Relaxed surfaces of Hf3Mn3C (Fd-3m)

Miller indices refer to the conventional cell with roughly a = 11.8 Å. A slab's termination, or an adsorbate's site, needn't be the most stable one. Unless it was free, the lattice is the bulk crystal's, which may come from another functional.

A (111) slab (8 C, 24 Hf and 24 Mn atoms, net moment 21.8 μB), relaxed in r2SCAN with the first 21 atoms held:
56
Lattice="8.5681 0 0 -4.284 7.4202 0 0 0 27.3396" pbc="T T F"
Hf 4.833 0.317 11.991
Hf 8.019 0.317 11.991
Hf 6.426 3.076 11.991
C 0 2.473 12.417
C 4.284 2.473 12.417
Mn -2.142 6.183 12.417
C 2.142 6.183 12.417
Hf 2.142 1.87 12.844
Hf 0.549 4.63 12.844
Hf 3.735 4.63 12.844
Mn -2.142 4.642 14.496
Mn -3.477 6.954 14.496
Mn -0.807 6.954 14.496
Hf -0.549 2.157 14.593
Hf 4.833 2.157 14.593
Hf 2.142 6.817 14.593
Mn 2.142 3.71 15.155
Mn 2.142 1.237 15.915
C 6.426 1.237 15.915
Mn 0 4.947 15.915
Mn 4.284 4.947 15.915
Mn -0.757 2.036 7.5
Mn 5.041 2.036 7.5
Mn 2.142 7.057 7.5
Hf 2.142 1.894 7.69
Hf 0.569 4.618 7.69
Hf 3.715 4.618 7.69
Mn -2.142 6.183 8.158
Mn 4.29 0.003 8.941
Mn 8.563 0.003 8.941
C 2.142 3.71 8.897
Mn 6.426 3.704 8.941
Mn 6.426 1.237 9.708
Hf 0.542 2.786 10.241
Hf 3.742 2.786 10.241
Hf 2.142 5.558 10.241
Mn 2.142 0.318 10.321
Mn -0.796 5.406 10.321
Mn 5.08 5.406 10.321
Mn -2.142 6.183 16.677
Hf 4.807 0.302 17.203
Hf 8.045 0.302 17.203
Hf 6.426 3.106 17.203
Mn 0.789 2.929 17.317
Mn 3.495 2.929 17.317
Mn 2.142 5.273 17.317
Hf 2.142 0.604 18.912
Hf -0.548 5.263 18.912
Hf 4.832 5.263 18.912
Mn 2.142 3.71 19.391
C -2.142 3.723 19.455
C -4.273 7.414 19.455
C -0.011 7.414 19.455
Hf -0.539 2.162 19.732
Hf 4.823 2.162 19.732
Hf 2.142 6.806 19.732

A (110) slab (12 C, 36 Hf and 36 Mn atoms, net moment 31.6 μB), relaxed in r2SCAN with the first 28 atoms held:
84
Lattice="8.5681 0 0 0 12.1171 0 0 0 26.5171" pbc="T T F"
Mn 2.142 5.488 11.784
Mn 6.426 6.629 11.784
Hf 4.833 1.515 12.042
Hf 8.019 1.515 12.042
Hf 0.549 10.602 12.042
Hf 3.735 10.602 12.042
Mn 2.142 3.029 12.591
C 6.426 3.029 12.591
C 2.142 9.088 12.591
Mn 6.426 9.088 12.591
Hf 4.833 4.544 13.14
Hf 8.019 4.544 13.14
Hf 0.549 7.573 13.14
Hf 3.735 7.573 13.14
Mn 2.142 0.571 13.398
Mn 6.426 11.546 13.398
Mn 0 0 14.733
Mn 4.284 0 14.733
Hf 6.426 2.291 14.733
Mn 0.807 2.459 14.733
Mn 3.477 2.459 14.733
Hf 2.142 5.32 14.733
C 0 6.059 14.733
C 4.284 6.059 14.733
Hf 6.426 6.797 14.733
Mn 5.091 9.658 14.733
Mn 7.761 9.658 14.733
Hf 2.142 9.826 14.733
Mn 2.142 0.688 7.508
Mn 6.426 11.43 7.508
Hf 4.753 4.464 7.989
Hf 8.099 4.464 7.989
Hf 0.469 7.653 7.989
Hf 3.815 7.653 7.989
C 6.426 3.059 8.184
C 2.142 9.058 8.184
Mn 2.142 3.003 8.421
Mn 6.426 9.114 8.421
Hf 4.85 1.515 8.847
Hf 8.002 1.515 8.847
Hf 0.566 10.602 8.847
Hf 3.718 10.602 8.847
Mn 2.142 5.504 9.041
Mn 6.426 6.613 9.041
C 0 0 10.444
C 4.284 0 10.444
Hf 2.142 0.736 10.461
Mn 0.788 3.616 10.467
Mn 3.496 3.616 10.467
Hf 6.426 3.799 10.46
Mn 0 6.059 10.491
Mn 4.284 6.059 10.491
Hf 2.142 8.319 10.46
Mn 5.072 8.501 10.467
Mn 7.78 8.501 10.467
Hf 6.426 11.381 10.461
Mn 2.142 0.595 16.07
Mn 6.426 11.522 16.07
Hf 4.819 4.544 16.322
Hf 8.033 4.544 16.322
Hf 0.535 7.573 16.322
Hf 3.749 7.573 16.322
C 6.426 3.007 16.886
Mn 2.142 3.062 16.885
C 2.142 9.11 16.886
Mn 6.426 9.056 16.885
Hf 4.795 1.506 17.422
Hf 8.057 1.506 17.422
Hf 0.511 10.611 17.422
Hf 3.773 10.611 17.422
Mn 2.142 5.596 17.646
Mn 6.426 6.521 17.646
C 0 0 18.924
C 4.284 0 18.924
Hf 6.426 3.78 18.875
Hf 2.142 8.337 18.875
Hf 2.142 0.726 18.983
Mn 0.792 3.546 19.016
Mn 3.492 3.546 19.016
Mn 0 6.059 18.963
Mn 4.284 6.059 18.963
Mn 5.076 8.571 19.016
Mn 7.776 8.571 19.016
Hf 6.426 11.391 18.983

A (311) slab (12 C, 36 Hf and 36 Mn atoms, net moment 32.7 μB), relaxed in r2SCAN with the first 34 atoms held:
84
Lattice="8.5681 0 0 -4.284 14.2086 0 0 0 25.9097" pbc="T T F"
Mn -2.142 7.423 11.103
Hf 2.142 10.648 11.176
Hf -3.735 12.42 11.153
Hf -0.549 12.42 11.153
Mn 5.091 1.048 11.447
Mn 7.761 1.048 11.447
Hf 2.142 0.977 11.599
C 2.142 3.229 11.844
Mn 6.426 3.229 11.844
C 0 10.334 11.844
C 4.284 10.334 11.844
Hf 2.142 5.482 12.09
Mn -0.807 5.41 12.241
Mn 5.091 5.41 12.241
Hf 0.549 8.247 12.535
Hf 3.735 8.247 12.535
Hf -2.142 10.019 12.512
Mn 2.142 13.244 12.585
Hf 0.549 3.08 13.448
Hf 3.735 3.08 13.448
Mn -2.142 12.758 13.618
Mn 0 0 13.671
Mn 4.284 0 13.671
Mn 6.426 1.451 13.724
Mn -2.142 7.104 13.671
C 2.142 7.104 13.671
Hf 0.549 11.129 13.894
Hf 3.735 11.129 13.894
Mn 2.142 0.964 14.756
Hf 6.426 4.19 14.83
Hf 0.549 5.962 14.807
Hf 3.735 5.962 14.807
Mn -0.807 8.798 15.1
Mn 5.091 8.798 15.1
Hf 2.142 2.904 7.724
Hf -0.51 4.664 7.743
Hf 4.794 4.664 7.743
Mn 0.776 7.408 7.785
Mn 3.508 7.408 7.785
C -0.045 2.557 8.129
C 4.329 2.557 8.129
Hf -2.142 7.483 8.063
C -2.142 9.624 8.334
Mn 2.142 9.708 8.296
Hf -2.142 11.84 8.506
Mn 0.779 11.954 8.619
Mn 3.505 11.954 8.619
Hf 0.527 0.506 8.915
Hf 3.757 0.506 8.915
Hf 6.426 2.309 8.945
Mn 2.142 5.391 9.015
Hf -0.505 9.508 9.774
Hf 4.789 9.508 9.774
Mn 6.426 5.011 9.923
Mn -0.002 6.468 10.048
Mn 4.286 6.468 10.048
C -2.142 13.574 9.974
Mn 2.142 13.592 10.015
Mn 2.142 7.893 10.071
Hf 0.515 3.385 10.303
Hf 3.769 3.385 10.303
Hf 2.142 8.69 15.236
C -0.031 3.876 15.527
C 4.315 3.876 15.527
C 2.142 10.93 15.537
Mn -2.142 10.962 15.497
Hf 2.142 13.204 15.691
Mn -3.489 13.162 15.913
Mn -0.795 13.162 15.913
Hf -0.523 1.772 16.219
Hf 4.807 1.772 16.219
Hf 2.142 3.629 16.155
Mn 6.426 6.717 16.281
C 6.426 0.672 16.91
Hf 0.553 10.723 16.995
Hf 3.731 10.723 16.995
Mn 2.142 6.245 17.232
Mn 0.081 7.733 17.208
Mn 4.203 7.733 17.208
Mn 2.142 0.938 17.272
Hf -0.459 4.782 17.422
Hf 4.744 4.782 17.422
Mn -2.142 9.154 17.418
Mn 2.142 8.734 18.432
